Relaxed surfaces of InSn2Sb (I-42d)

Miller indices refer to the conventional cell with roughly a = 6.7 Å, c = 13.3 Å. A slab's termination, or an adsorbate's site, needn't be the most stable one. Unless it was free, the lattice is the bulk crystal's, which may come from another functional.

A (001) slab with InSb beyond the crystal's formula (5 In, 5 Sb and 8 Sn atoms), relaxed in r2SCAN+rVV10:
18
Lattice="6.5553 0 0 0 6.5553 0 0 0 27.452" pbc="T T F"
Sb 2.714 3.68 7.065
In 0.751 5.688 7.836
Sn 4.749 4.732 8.734
Sn 1.599 1.703 8.85
Sb 3.422 0.098 10.437
In 6.37 3.184 10.489
Sn 1.617 4.922 11.888
Sn 4.871 1.703 12.306
Sb 0.107 0.024 13.733
In 3.043 3.295 13.718
Sn 4.831 4.937 15.144
Sn 1.62 1.701 15.565
Sb 6.363 3.428 17.022
In 3.411 6.505 16.953
Sn 1.793 4.82 18.613
Sn 4.813 1.661 18.706
In 0.855 0.804 19.622
Sb 2.793 2.836 20.386

A (001) slab with Sb4Sn2 beyond the crystal's formula (3 In, 7 Sb and 8 Sn atoms), relaxed in r2SCAN+rVV10:
18
Lattice="6.5553 0 0 0 6.5553 0 0 0 27.452" pbc="T T F"
Sb 2.64 3.862 7.183
Sb 0.593 5.962 7.234
Sn 4.886 4.791 8.793
Sn 1.574 1.643 8.863
Sb 3.433 0.093 10.43
In 6.409 3.165 10.522
Sn 1.648 4.908 11.89
Sn 4.876 1.686 12.305
Sb 0.144 0.019 13.732
In 3.085 3.308 13.718
Sn 4.89 4.903 15.155
Sn 1.683 1.695 15.554
In 3.448 6.482 16.929
Sb 6.423 3.401 17.024
Sn 1.765 4.911 18.584
Sn 4.915 1.593 18.665
Sb 0.632 0.597 20.219
Sb 2.674 2.702 20.269

A (001) slab with Sb2Sn4 beyond the crystal's formula (3 In, 5 Sb and 10 Sn atoms), relaxed in r2SCAN+rVV10:
18
Lattice="6.5553 0 0 0 6.5553 0 0 0 27.452" pbc="T T F"
Sb 2.645 3.76 7.151
Sn 0.58 5.844 7.374
Sn 1.55 1.64 8.826
Sn 4.775 4.755 8.764
Sb 3.415 0.121 10.413
In 6.428 3.213 10.499
Sn 1.648 4.949 11.899
Sn 4.871 1.719 12.283
Sb 0.113 0.041 13.732
In 3.071 3.326 13.718
Sn 4.869 4.926 15.177
Sn 1.655 1.715 15.546
Sb 6.406 3.406 17.036
In 3.422 6.534 16.957
Sn 1.809 4.83 18.598
Sn 4.932 1.598 18.714
Sn 0.756 0.605 20.09
Sb 2.776 2.738 20.291

A (001) slab with In7Sb beyond the crystal's formula (14 In, 8 Sb and 14 Sn atoms), relaxed in r2SCAN+rVV10:
36
Lattice="6.5553 0 0 0 13.1107 0 0 0 27.452" pbc="T T F"
Sn 4.474 11.613 7.014
In 0.103 9.444 7.944
In 2.637 0.615 8.04
In 0.29 2.83 7.981
In 5.738 5.79 8.134
Sb 3.526 3.406 8.803
Sb 3.065 9.741 8.802
In 6.356 12.884 8.858
Sn 1.45 5.016 10.192
Sn 5.042 8.105 10.226
Sn 4.981 1.659 10.57
Sn 1.649 11.466 10.579
In 3.216 6.579 11.851
Sb 0.113 3.348 12.14
In 3.363 13.059 12.149
Sb 6.491 9.769 12.184
Sn 4.831 4.993 13.583
Sn 1.77 1.639 13.726
Sn 1.775 8.194 13.726
Sn 4.831 11.395 13.869
In 3.363 3.329 15.303
Sb 6.491 6.619 15.268
Sb 0.113 13.041 15.312
In 3.216 9.809 15.601
Sn 4.981 1.619 16.882
Sn 1.649 4.922 16.873
Sn 5.042 8.283 17.226
Sn 1.45 11.373 17.26
In 6.356 3.504 18.594
Sb 3.065 6.647 18.65
Sb 3.526 12.983 18.649
In 5.738 10.598 19.318
In 2.637 2.662 19.412
In 0.29 0.448 19.471
In 0.103 6.944 19.508
Sn 4.474 4.775 20.438

A (001) slab with InSb5 beyond the crystal's formula (4 In, 8 Sb and 6 Sn atoms), relaxed in r2SCAN+rVV10:
18
Lattice="6.5553 0 0 0 6.5553 0 0 0 27.452" pbc="T T F"
Sb 2.339 2.176 7.228
Sb 4.217 4.38 7.228
In 0 3.278 8.636
Sb 3.278 0 8.985
Sn 5.093 1.671 10.468
Sn 1.463 4.884 10.468
In 3.278 3.278 11.921
Sb 0 0 12.243
Sn 1.824 1.639 13.726
Sn 4.731 4.917 13.726
Sb 0 3.278 15.209
In 3.278 0 15.531
Sn 5.093 1.607 16.984
Sn 1.463 4.949 16.984
Sb 3.278 3.278 18.467
In 0 0 18.816
Sb 2.339 1.102 20.224
Sb 4.217 5.453 20.224

A (001) slab (4 In, 4 Sb and 8 Sn atoms), relaxed in RPBE with the first 10 atoms held:
16
Lattice="6.769 0 0 0 6.769 0 0 0 26.1714" pbc="T T F"
Sn 3.969 1.815 5.704
Sn 1.922 6.565 6.767
In 5.912 0.397 7.412
Sb 3.035 3.827 7.734
Sn 1.656 1.692 9.3
Sn 5.112 5.077 9.3
Sb 3.384 0 10.991
In 0 3.384 10.991
Sn 5.077 1.728 12.681
Sn 1.692 5.041 12.681
In 3.371 3.432 14.357
Sb 0.025 6.715 14.386
Sn 1.524 1.884 16.071
Sn 5.063 5.009 16.126
In 4.17 0.916 17.147
Sb 6.275 2.949 17.863

A (001) slab with N added as an adsorbate (4 In, 1 N, 4 Sb and 8 Sn atoms), relaxed in RPBE with the first 10 atoms held:
17
Lattice="6.769 0 0 0 6.769 0 0 0 26.1714" pbc="T T F"
Sb 6.234 2.98 5.811
In 4.136 0.924 6.502
Sn 1.495 1.902 7.575
Sn 5.042 5.041 7.567
Sb 0 0 9.3
In 3.384 3.384 9.3
Sn 5.077 1.728 10.991
Sn 1.692 5.041 10.991
Sb 3.384 0 12.681
In 0 3.384 12.681
Sn 5.129 5.108 14.35
Sn 1.843 1.898 14.452
N 1.276 0.469 15.857
In 5.911 0.443 16.203
Sb 3.362 3.709 16.2
Sn 2.418 6.495 17.415
Sn 4.454 1.91 18.259

A (001) slab with N added as an adsorbate (4 In, 1 N, 4 Sb and 8 Sn atoms), relaxed in RPBE with the first 10 atoms held:
17
Lattice="6.769 0 0 0 6.769 0 0 0 26.1714" pbc="T T F"
Sb 6.234 2.98 5.811
In 4.136 0.924 6.502
Sn 1.495 1.902 7.575
Sn 5.042 5.041 7.567
Sb 0 0 9.3
In 3.384 3.384 9.3
Sn 5.077 1.728 10.991
Sn 1.692 5.041 10.991
Sb 3.384 0 12.681
In 0 3.384 12.681
Sn 1.487 1.493 14.447
Sn 5.046 5.054 14.398
Sb 3.041 3.569 15.861
In 5.442 0.181 16.638
Sn 1.769 6.224 16.761
N 3.457 0.232 17.7
Sn 3.891 2.15 18.425

A (001) slab (4 In, 4 Sb and 8 Sn atoms), relaxed in RPBE with the first 10 atoms held:
16
Lattice="6.769 0 0 0 6.769 0 0 0 26.1714" pbc="T T F"
Sb 6.234 2.98 5.811
In 4.136 0.924 6.502
Sn 1.495 1.902 7.575
Sn 5.042 5.041 7.567
Sb 0 0 9.3
In 3.384 3.384 9.3
Sn 5.077 1.728 10.991
Sn 1.692 5.041 10.991
Sb 3.384 0 12.681
In 0 3.384 12.681
Sn 5.177 5.155 14.348
Sn 1.688 1.738 14.471
Sb 3.125 3.887 15.956
In 5.951 0.424 16.309
Sn 1.971 6.592 16.96
Sn 4.009 1.865 18.003

A (312) slab (12 In, 12 Sb and 24 Sn atoms), relaxed in r2SCAN+rVV10 with the first 16 atoms held:
48
Lattice="8.0292 0 0 -2.6749 17.7524 0 0 0 24.7594" pbc="T T F"
Sb 1.339 2.017 11.123
In 2.677 6.456 11.123
In 4.016 10.894 11.123
Sb 5.354 15.332 11.123
Sn 0.02 7.222 11.631
Sn 1.359 11.695 11.575
Sn 2.659 16.179 11.603
Sn 6.672 2.83 11.66
In 5.353 0.807 13.1
In 6.692 5.245 13.1
Sb 0.001 9.683 13.1
Sb 1.34 14.121 13.1
Sn 2.696 1.573 13.608
Sn 4.035 6.046 13.551
Sn 5.335 10.531 13.58
Sn -1.356 14.934 13.636
Sn 4.939 1.094 7.143
Sb 2.467 7.965 7.185
Sb 4.313 14.191 7.191
Sn 6.34 5.424 7.316
In 4.394 17.063 7.771
In 1.149 5.434 7.856
Sn 1.736 14.32 8.236
Sn 0.447 9.502 8.325
Sb 5.523 3.22 9.064
In 0.034 12.246 9.119
In 1.327 16.944 9.1
Sb 6.526 7.636 9.192
Sn -1.409 17.379 9.549
Sn 5.324 12.928 9.554
Sn 2.823 4.006 9.656
Sn 3.832 8.504 9.653
Sb 2.7 4.011 15.124
Sb 4.155 8.432 15.113
In 5.235 12.974 15.096
In -1.373 17.324 15.118
Sn 6.734 0.517 15.533
Sn -0.08 4.72 15.591
Sn 1.48 9.327 15.559
Sn 2.634 13.975 15.676
In -0.366 7.382 16.544
In 0.919 11.929 16.627
Sn 3.395 0.277 16.861
Sn 6.24 11.241 17.062
Sb 6.804 2.741 17.288
Sb 2.904 16.323 17.312
Sn 3.911 3.075 17.654
Sn 5.332 8.578 17.791

A (101) slab (16 In, 16 Sb and 32 Sn atoms), relaxed in r2SCAN+rVV10:
64
Lattice="6.5553 0 0 0 14.6594 0 0 0 37.7936" pbc="T T F"
Sn 5.508 13.224 7.304
Sn 4.912 7.87 8.354
In 6.065 10.571 8.389
Sn 1.14 0.365 8.586
In 2.378 3.1 8.797
Sb 0.399 5.509 9.093
Sb 3.45 13.341 9.39
Sn 1.868 10.963 9.93
Sn 4.935 3.772 10.176
Sb 3.428 8.685 10.754
Sb 6.405 1.403 10.958
Sn 1.587 6.553 11.505
Sn 4.859 13.822 11.812
In 0.141 11.686 12.11
In 3.305 4.515 12.375
Sn 1.721 2.235 12.979
Sn 5.026 9.554 12.973
In 0.036 7.343 13.714
In 3.207 0.011 13.894
Sn 1.592 12.443 14.431
Sn 4.986 5.17 14.507
Sb 0.053 2.922 15.214
Sb 3.323 10.277 15.186
Sn 1.64 8.066 15.914
Sn 4.899 0.756 16.011
Sb 3.317 5.879 16.725
Sb 6.541 13.162 16.693
Sn 1.675 3.647 17.458
Sn 4.892 10.962 17.483
In 0.028 8.803 18.109
In 3.297 1.475 18.202
Sn 4.993 6.623 18.928
Sn 1.715 13.902 18.866
In 0.019 4.391 19.591
In 3.306 11.722 19.684
Sn 4.953 2.219 20.336
Sn 1.615 9.564 20.31
Sb 3.263 7.364 21.1
Sb 0.039 14.646 21.069
Sn 1.622 5.11 21.783
Sn 4.918 12.459 21.88
Sb 3.33 2.943 22.579
Sb 0.045 10.248 22.608
Sn 1.708 0.696 23.286
Sn 4.87 8.083 23.362
In 6.484 5.855 23.899
In 3.314 13.182 24.079
Sn 4.999 3.631 24.815
Sn 1.749 10.971 24.821
In 0.028 1.351 25.418
In 3.419 8.839 25.683
Sn 1.581 6.703 25.982
Sn 4.865 13.972 26.289
Sb 3.128 4.463 26.836
Sb 0.15 11.841 27.039
Sn 1.658 2.094 27.617
Sn 5.146 9.562 27.863
Sb 0.172 7.184 28.403
Sb 3.677 0.357 28.701
In 5.655 2.766 28.996
Sn 4.417 5.5 29.208
In 2.788 9.954 29.404
Sn 1.635 12.656 29.439
Sn 2.23 7.301 30.49

A (323) slab (14 In, 14 Sb and 28 Sn atoms), relaxed in r2SCAN+rVV10 with the first 21 atoms held:
56
Lattice="12.2643 0 0 -5.2573 13.6843 0 0 0 25.8568" pbc="T T F"
Sn 3.517 2.158 10.959
Sb -2.629 13.123 11.133
Sn -0.838 3.604 11.318
Sb 10.512 0.897 11.552
Sn 6.995 5.02 11.726
In 6.132 2.355 11.972
Sn 2.59 6.491 12.206
In 1.752 3.813 12.392
Sn -1.74 7.991 12.638
Sb 9.636 5.271 12.811
Sn 6.169 9.436 12.997
Sb 5.256 6.73 13.231
Sn 1.739 10.852 13.405
In 0.876 8.188 13.651
Sn -2.667 12.323 13.885
In -3.505 9.646 14.07
Sn 10.525 0.139 14.316
Sb 4.379 11.104 14.49
Sn 6.17 1.584 14.676
Sb -0.001 12.562 14.91
Sn 1.74 3.001 15.083
Sn 0.842 2.879 6.395
Sn 4.4 5.578 7.591
Sb 8.8 1.25 7.76
In 11.641 0.957 7.898
Sn 0.42 7.499 8.073
Sb 2.841 3.252 8.388
Sn 9.596 3.839 8.523
In 0.075 4.736 8.648
In 7.092 5.378 8.851
Sn -1.023 11.546 9.253
Sn 8.048 7.996 9.39
Sb 2.959 7.303 9.517
Sb -1.52 8.725 9.895
Sn 3.64 10.016 9.905
Sn 7.038 12.899 10.022
In 6.403 10.145 10.208
Sn 7.897 0.68 10.418
In 1.507 11.733 10.674
In 0.929 0.345 15.343
Sn 9.805 4.264 15.585
In 8.72 1.596 15.93
Sn 5.208 5.751 15.959
Sn 0.462 7.331 16.316
Sb 4.317 3.053 16.352
In 7.975 6.262 16.423
In 3.232 7.701 16.764
Sn 8.718 8.946 16.805
Sb 0.072 4.547 16.884
Sn 4.297 10.475 17.264
Sn -0.889 11.867 17.645
Sn 6.77 12.856 17.649
Sb -1.012 8.986 18.111
In 1.91 12.097 18.136
Sn 9.407 0.127 18.322
Sb 6.864 10.22 18.591

A (312) slab (12 In, 12 Sb and 24 Sn atoms), relaxed in r2SCAN+rVV10 with the first 20 atoms held:
48
Lattice="8.0292 0 0 -2.6749 17.7524 0 0 0 26.1992" pbc="T T F"
Sb 1.339 2.017 11.123
In 2.677 6.456 11.123
In 4.016 10.894 11.123
Sb 5.354 15.332 11.123
Sn 0.02 7.222 11.631
Sn 1.359 11.695 11.575
Sn 2.659 16.179 11.603
Sn 6.672 2.83 11.66
In 5.353 0.807 13.1
In 6.692 5.245 13.1
Sb 0.001 9.683 13.1
Sb 1.34 14.121 13.1
Sn 2.696 1.573 13.608
Sn 4.035 6.046 13.551
Sn 5.335 10.531 13.58
Sn -1.356 14.934 13.636
Sb 2.677 4.035 15.076
Sb 4.016 8.473 15.076
In 5.354 12.911 15.076
In -1.336 17.349 15.076
Sn 4.919 0.889 7.089
Sb 4.284 14.096 7.228
In 4.403 16.96 7.799
Sn 1.725 14.096 8.334
Sn 0.94 9.214 8.936
Sb 5.223 2.962 9.099
Sb 6.614 7.531 9.078
In -0.007 11.969 9.062
In 1.298 16.772 9.081
Sn -0.538 4.719 9.163
Sn 2.468 4.102 9.419
Sn 3.773 8.535 9.588
Sn 5.359 12.898 9.588
Sn -1.405 17.366 9.563
Sn 6.749 0.538 15.539
Sn -0.122 4.688 15.597
Sn 1.312 9.34 15.629
Sn 2.687 13.919 15.653
In -0.29 7.278 16.749
Sn 3.396 0.232 16.917
In 1.829 11.651 17.211
Sb 6.814 2.739 17.343
Sn -1.351 11.751 17.345
Sb 2.95 16.298 17.28
Sn 3.929 3.114 17.595
Sn 5.078 8.085 17.725
In 2.663 6.063 17.838
Sb 4.378 10.734 18.706

A (113) slab (14 In, 14 Sb and 28 Sn atoms), relaxed in r2SCAN+rVV10 with the first 20 atoms held:
56
Lattice="9.2706 0 0 4.6353 19.1129 0 0 0 25.0953" pbc="T T F"
Sb 2.318 5.06 10.77
In 6.953 5.06 10.77
Sn 4.669 11.83 11.145
Sn 9.237 11.782 11.191
Sb 4.635 8.995 11.565
In 9.271 8.995 11.565
Sn 11.555 15.765 11.94
Sn 6.986 15.717 11.986
In 6.953 12.93 12.36
Sb 11.588 12.93 12.36
Sn 9.304 0.587 12.735
Sn 4.602 0.539 12.781
Sb 4.635 16.865 13.155
In 9.271 16.865 13.155
Sn 6.92 4.523 13.53
Sn 2.351 4.474 13.576
In 2.318 1.688 13.95
Sb 6.953 1.688 13.95
Sn 9.304 8.458 14.325
Sn 4.602 8.409 14.371
Sn 11.428 11.416 6.604
Sn 8.71 15.089 7.537
Sb 6.253 8.633 7.623
In 3.43 9.221 7.972
Sn 6.573 11.376 8.117
Sn 7.234 19.087 8.312
Sb 9.273 12.323 8.406
In 4.027 12.655 8.42
Sn 4.003 15.435 8.969
In 10.667 16.52 9.097
Sn 4.628 4.175 9.222
Sb 6.71 16.354 9.268
Sn 6.954 0.021 9.581
In 0.383 0.901 9.857
Sb 4.545 1.398 10.05
Sn 9.232 3.662 10.171
Sn 2.272 7.917 10.265
Sn 6.97 7.915 10.311
Sb 9.266 5.607 14.794
In 4.549 5.667 14.812
In 11.586 9.842 15.083
Sn 7.194 12.062 15.055
Sn 11.542 12.639 15.237
In 4.928 13.553 15.736
Sb 6.974 9.311 15.791
Sn 9.038 16.101 15.88
Sn 4.838 16.368 16.006
In 11.483 17.3 16.479
Sn 7.19 0.975 16.742
Sn 2.636 1.11 16.692
Sb 9.192 13.357 16.661
Sn 5.919 4.482 16.935
In 9.536 2.584 17.288
Sb 7.052 17.453 17.439
Sn 8.666 5.299 17.65
Sb 4.944 2.098 18.097

A (100) slab (8 In, 8 Sb and 16 Sn atoms), relaxed in r2SCAN+rVV10 with the first 12 atoms held:
32
Lattice="6.5553 0 0 0 13.112 0 0 0 27.4507" pbc="T T F"
Sn 4.917 8.195 12.039
Sn 4.917 1.639 12.134
Sn 1.686 4.917 12.087
Sn 1.592 11.473 12.087
In 0 0 13.725
In 3.278 3.278 13.725
Sb 0 6.556 13.725
Sb 3.278 9.834 13.725
Sn 1.639 1.639 15.317
Sn 4.869 4.917 15.364
Sn 1.639 8.195 15.411
Sn 4.964 11.473 15.364
Sb 2.792 10.687 7.202
In 0.96 12.855 7.931
Sn 4.397 4.339 8.498
Sn 4.943 11.71 8.775
Sn 2.098 2.247 8.9
Sn 2.07 8.781 9.175
In 3.386 6.427 10.304
Sb 6.409 3.353 10.426
In 6.392 9.903 10.4
Sb 3.264 0.11 10.518
Sb 6.542 3.168 16.933
Sb 3.131 13.037 17.025
In 3.115 6.488 17.051
In 0.108 9.963 17.147
Sn 5.348 7.609 18.275
Sn 5.376 1.031 18.551
Sn 1.665 4.68 18.675
Sn 1.119 12.051 18.952
In 4.237 3.535 19.519
Sb 6.069 5.703 20.249

A (116) slab (12 In, 12 Sb and 24 Sn atoms), relaxed in r2SCAN+rVV10 with the first 20 atoms held:
48
Lattice="9.2706 0 0 0 15.3739 0 0 0 26.2285" pbc="T T F"
Sn 2.284 6.32 11.123
Sn 0.033 14.007 11.123
Sn 6.986 6.259 11.152
Sn 4.602 13.946 11.152
In 0 6.988 12.62
Sb 4.635 6.988 12.62
In 2.318 14.675 12.62
Sb 6.953 14.675 12.62
Sn 2.351 2.067 13.128
Sn 6.92 2.127 13.1
Sn 4.669 9.814 13.1
Sn 9.237 9.754 13.128
Sb 0 2.796 14.597
In 4.635 2.796 14.597
Sb 2.318 10.483 14.597
In 6.953 10.483 14.597
Sn 0.033 5.621 15.077
Sn 4.602 5.561 15.105
Sn 6.986 13.248 15.105
Sn 2.284 13.308 15.077
Sn 8.782 5.855 7.212
Sn 3.98 5.881 8.381
In 1.5 7.509 8.494
Sb 6.568 7.342 8.623
Sn 7 10.328 8.641
Sb 3.951 0.224 8.713
Sn 9.223 3.291 8.836
In 1.094 0.598 9.178
Sn 4.55 2.976 9.444
Sn 2.393 10.017 9.645
In 4.919 11.123 10.489
Sb 9.172 11.101 10.574
In 7.077 3.459 10.672
Sb 2.096 3.54 10.763
Sb 6.991 6.408 16.63
In 2.44 6.643 16.642
Sb 4.621 13.786 16.647
In 0.03 13.407 16.739
Sn 9.18 0.992 17.027
Sn 4.397 1.391 17.092
Sn 7.106 9.378 17.156
Sn 2.107 9.465 17.251
In 4.652 10.84 17.592
In 6.889 2.464 17.917
Sn 1.1 4.698 18.138
Sb 9.205 10.894 18.417
Sb 2.039 2.043 18.598
Sn 7.602 4.982 19.091

A (107) slab (12 In, 12 Sb and 24 Sn atoms), relaxed in r2SCAN+rVV10 with the first 18 atoms held:
48
Lattice="6.5553 0 0 -3.2777 23.862 0 0 0 24.9212" pbc="T T F"
Sb 0 13.958 10.547
Sn 1.686 19.135 10.772
Sb 3.278 0.451 10.997
Sn 4.917 5.583 11.235
In 3.278 10.806 11.448
Sn -1.686 15.984 11.673
In 3.278 21.161 11.898
Sn 1.639 2.522 12.11
Sb 0 7.655 12.348
Sn 1.686 12.832 12.573
Sb 0 18.01 12.798
Sn 1.639 23.142 13.036
In 3.278 4.503 13.249
Sn 4.869 9.681 13.474
In 3.278 14.858 13.699
Sn -1.639 20.081 13.911
Sb 0 1.352 14.149
Sn 1.686 6.529 14.374
Sb 2.853 12.805 7.388
Sn -0.289 8.119 7.926
In 0.804 10.938 8.291
Sn 4.265 1.836 8.619
Sn -0.113 17.864 8.558
Sb 0.558 20.802 8.624
Sn 1.025 5.621 8.697
Sn 1.865 15.197 8.693
In 2.517 23.239 8.664
Sb 3.628 6.938 9.078
Sn 4.836 11.932 9.325
In 3.663 17.401 9.475
Sn -1.611 22.198 9.841
In -0.201 3.283 10.06
Sn 1.663 8.706 10.215
Sb -0.038 11.673 14.574
Sn 1.778 17.027 14.888
In -0.166 22.216 15.062
Sn 4.844 3.379 15.359
In 3.529 8.35 15.649
Sn -1.754 13.696 15.789
Sb 3.602 18.881 16.149
Sn 2.361 21.45 16.08
Sn -2.231 23.644 16.365
Sb 0.348 5.035 16.502
Sn 1.775 10.483 16.468
In 0.858 14.771 16.472
Sn -0.307 7.931 16.552
In 2.249 2.588 16.718
Sb 2.744 12.91 17.684

A (305) slab (28 In, 28 Sb and 56 Sn atoms), relaxed in r2SCAN+rVV10 with the first 42 atoms held:
112
Lattice="13.1107 0 0 -3.2777 25.601 0 0 0 26.091" pbc="T T F"
Sn -1.639 21.645 10.911
Sn 4.917 21.645 10.911
Sb 0 19.306 11.157
Sb 6.555 19.306 11.157
Sn -1.686 16.998 11.367
Sn 4.869 16.998 11.367
Sb 0 14.69 11.577
Sb 6.555 14.69 11.577
Sn 4.917 12.351 11.823
Sn 11.472 12.351 11.823
In 0 10.073 11.996
In 6.555 10.073 11.996
Sn 4.964 7.765 12.206
Sn 11.519 7.765 12.206
In 0 5.457 12.416
In 6.555 5.457 12.416
Sn 4.917 3.179 12.59
Sn 11.472 3.179 12.59
Sb 0 0.84 12.836
Sb 6.555 0.84 12.836
Sn 1.592 24.133 13.046
Sn 8.147 24.133 13.046
Sb 3.278 21.825 13.255
Sb 9.833 21.825 13.255
Sn 1.639 19.486 13.501
Sn 8.194 19.486 13.501
In 3.278 17.208 13.675
In 9.833 17.208 13.675
Sn 1.686 14.9 13.885
Sn 8.241 14.9 13.885
In 3.278 12.592 14.095
In 9.833 12.592 14.095
Sn 1.639 10.314 14.268
Sn 8.194 10.314 14.268
Sb 3.278 7.975 14.514
Sb 9.833 7.975 14.514
Sn 1.592 5.667 14.724
Sn 8.147 5.667 14.724
Sb 3.278 3.359 14.934
Sb 9.833 3.359 14.934
Sn 1.639 1.02 15.18
Sn 8.194 1.02 15.18
Sn 11.272 7.371 7.322
Sn 4.559 7.202 7.38
Sn -0.856 12.681 7.503
Sb 0.173 5.204 7.558
Sb 6.722 5.181 7.613
Sb 6.825 0.564 8.015
Sb 0.25 0.662 7.989
In -0.445 9.845 7.978
In 5.77 9.678 8.39
Sn 1.032 18.885 8.479
Sn 7.615 19.02 8.477
Sn 5.352 2.925 8.636
Sn 11.867 3.005 8.604
Sn 2.085 23.878 8.839
Sn 8.655 23.986 8.855
Sn 7.844 14.389 8.958
Sn 1.446 13.971 9.063
In 2.778 21.096 9.074
In 9.315 21.219 9.088
Sb 3.729 11.891 9.256
Sb 10.014 12.458 9.411
In 2.687 16.654 9.449
In 9.261 16.849 9.511
Sn 8.307 10.126 9.698
Sb 9.873 7.703 9.837
Sn 1.769 9.898 9.772
Sb 3.265 7.483 9.936
Sn 1.482 5.255 10.077
Sn 8.101 5.441 10.093
In 3.139 3.02 10.367
In 9.678 3.136 10.369
Sn 1.644 0.632 10.485
Sn 8.23 0.705 10.502
In -0.005 23.947 10.682
In 6.538 23.978 10.685
In -0.028 24.292 15.396
In 6.556 24.312 15.417
Sn -1.605 21.96 15.591
Sn 4.924 22.027 15.604
In -0.159 19.528 15.721
In 6.419 19.639 15.727
Sn -1.742 17.224 16.009
Sn 4.772 17.4 16.001
Sb 0.03 14.959 16.247
Sb 6.559 15.181 16.166
Sn 5.055 12.772 16.313
Sn -1.539 12.535 16.408
In -0.571 5.81 16.582
In 5.96 6.006 16.637
Sb 0.171 10.21 16.676
Sb 7.005 10.762 16.831
In 12.592 1.443 17.007
In 6.051 1.571 17.008
Sn 4.717 8.694 17.029
Sn 11.125 8.268 17.131
Sn 8.669 24.273 17.247
Sn 2.065 24.394 17.236
Sn 2.035 19.739 17.472
Sn 8.625 19.66 17.471
Sn 10.893 3.64 17.615
Sn 4.305 3.78 17.614
In 9.035 12.958 17.719
In 2.839 12.861 18.098
Sb 10.117 22.001 18.093
Sb 3.509 22.106 18.084
Sb 10.007 17.424 18.505
Sb 3.443 17.522 18.504
Sn 2.416 10.022 18.575
Sn 7.831 15.426 18.737
Sn 1.441 15.338 18.75

A (301) slab (20 In, 20 Sb and 40 Sn atoms), relaxed in r2SCAN+rVV10 with the first 30 atoms held:
80
Lattice="6.5553 0 0 0 39.8786 0 0 0 25.1169" pbc="T T F"
Sb 0 2.695 10.673
Sb 3.278 22.634 10.673
Sn 1.639 14.289 10.895
Sn 4.917 34.228 10.895
In 3.278 5.928 11.211
In 0 25.867 11.211
Sn 4.869 17.514 11.481
Sn 1.592 37.454 11.481
In 0 9.161 11.75
In 3.278 29.101 11.75
Sn 4.917 0.801 12.066
Sn 1.639 20.74 12.066
Sb 3.278 12.395 12.289
Sb 0 32.334 12.289
Sn 1.686 4.042 12.558
Sn 4.964 23.981 12.558
Sb 0 15.628 12.828
Sb 3.278 35.568 12.828
Sn 4.917 7.283 13.051
Sn 1.639 27.222 13.051
In 3.278 18.862 13.367
In 0 38.801 13.367
Sn 1.592 10.509 13.636
Sn 4.869 30.448 13.636
In 3.278 2.156 13.906
In 0 22.095 13.906
Sn 4.917 13.734 14.221
Sn 1.639 33.674 14.221
Sb 0 5.389 14.444
Sb 3.278 25.329 14.444
Sn 4.237 14.38 7.193
Sb 0.718 6.067 7.932
Sb 3.822 25.98 7.86
Sn 4.151 37.987 7.864
Sn 2.231 12.45 8.122
In 5.73 23.824 8.296
In 2.585 3.852 8.423
Sb 3.33 9.822 8.388
Sn 4.441 21.128 8.504
Sn 1.318 1.219 8.559
Sb 5.798 30.109 8.62
Sn 2.094 36.06 8.699
In 6.141 13.176 8.978
Sn 5.175 4.802 9.347
Sn 1.778 24.66 9.341
In 3.576 15.906 9.5
Sn 2.552 18.869 9.481
In 5.982 36.476 9.479
In 2.535 33.297 9.577
Sn 1.751 7.94 9.899
Sn 4.964 27.741 9.869
Sb 6.385 19.617 10.096
Sb 3.169 39.502 10.146
Sn 1.406 30.768 10.253
Sn 4.953 11.024 10.385
Sn 4.953 36.938 14.732
Sn 1.406 17.195 14.864
Sb 3.169 8.461 14.971
Sb 6.385 28.346 15.021
Sn 1.751 0.144 15.218
Sn 4.964 20.221 15.248
In 2.535 14.666 15.54
In 5.982 11.486 15.638
Sn 2.552 29.093 15.636
In 3.576 32.057 15.617
Sn 5.175 3.282 15.769
Sn 1.778 23.303 15.776
In 6.141 34.787 16.139
Sn 2.094 11.902 16.418
Sb 5.798 17.853 16.497
Sn 1.318 6.865 16.558
Sn 4.441 26.835 16.613
In 2.585 4.232 16.694
Sb 3.33 38.141 16.729
In 5.73 24.139 16.821
Sn 2.231 35.513 16.995
Sb 0.718 2.017 17.185
Sn 4.151 9.976 17.253
Sb 3.822 21.982 17.257
Sn 4.237 33.582 17.924
